Relaxed point defects in SbTe3Tm2 (P-4m2)

Each is one defect in a periodic cell, named by the atoms that it adds and removes. Nearby atoms may have rearranged, and its site needn't be the most stable one. Unless it was free, the lattice is the bulk crystal's, which may come from another functional.

One Te vacancy (Sb8Te23Tm16), relaxed in r2SCAN+rVV10:
47
Lattice="-8.5934 -8.5934 0 0 8.5934 8.9122 -17.1867 17.1867 17.8244" pbc="T T T"
Sb -7.983 -7.983 0
Sb -4.907 -4.907 0
Te -2.148 -2.148 0
Te -4.295 2.148 5.482
Te -12.873 -2.156 5.589
Te -8.61 -2.141 5.589
Tm -6.445 -0.052 6.32
Tm -6.445 4.348 6.32
Tm -10.704 0.008 6.493
Tm -2.186 4.288 6.493
Te -15.038 2.148 8.912
Te -10.724 2.148 8.885
Sb -7.983 3.686 8.912
Sb -12.872 4.314 8.912
Te -10.742 6.445 8.912
Te -6.445 6.428 8.939
Sb -8.611 8.576 8.912
Sb -4.279 8.576 8.912
Tm -8.585 6.407 11.331
Tm -12.898 6.483 11.331
Tm -8.597 10.742 11.313
Tm -4.293 10.742 11.313
Te -15.038 4.308 12.172
Te -10.734 4.314 12.235
Te -10.749 8.576 12.235
Te -6.445 8.582 12.172
Te -15.038 8.591 12.342
Te -8.595 10.742 14.394
Te -17.204 6.438 14.501
Te -21.466 6.452 14.501
Te -17.198 10.742 14.564
Te -12.879 10.742 14.564
Tm -19.373 8.602 15.405
Tm -15.038 8.59 15.423
Tm -15.038 12.894 15.423
Tm -10.704 12.882 15.405
Sb -22.094 9.204 17.824
Te -19.352 10.742 17.797
Sb -17.205 12.908 17.824
Te -15.038 15.056 17.852
Tm -21.492 15 20.243
Tm -17.178 15.076 20.243
Tm -17.238 19.335 20.417
Tm -12.838 19.335 20.417
Te -19.342 12.907 21.148
Te -19.328 17.17 21.148
Te -23.632 12.892 21.254
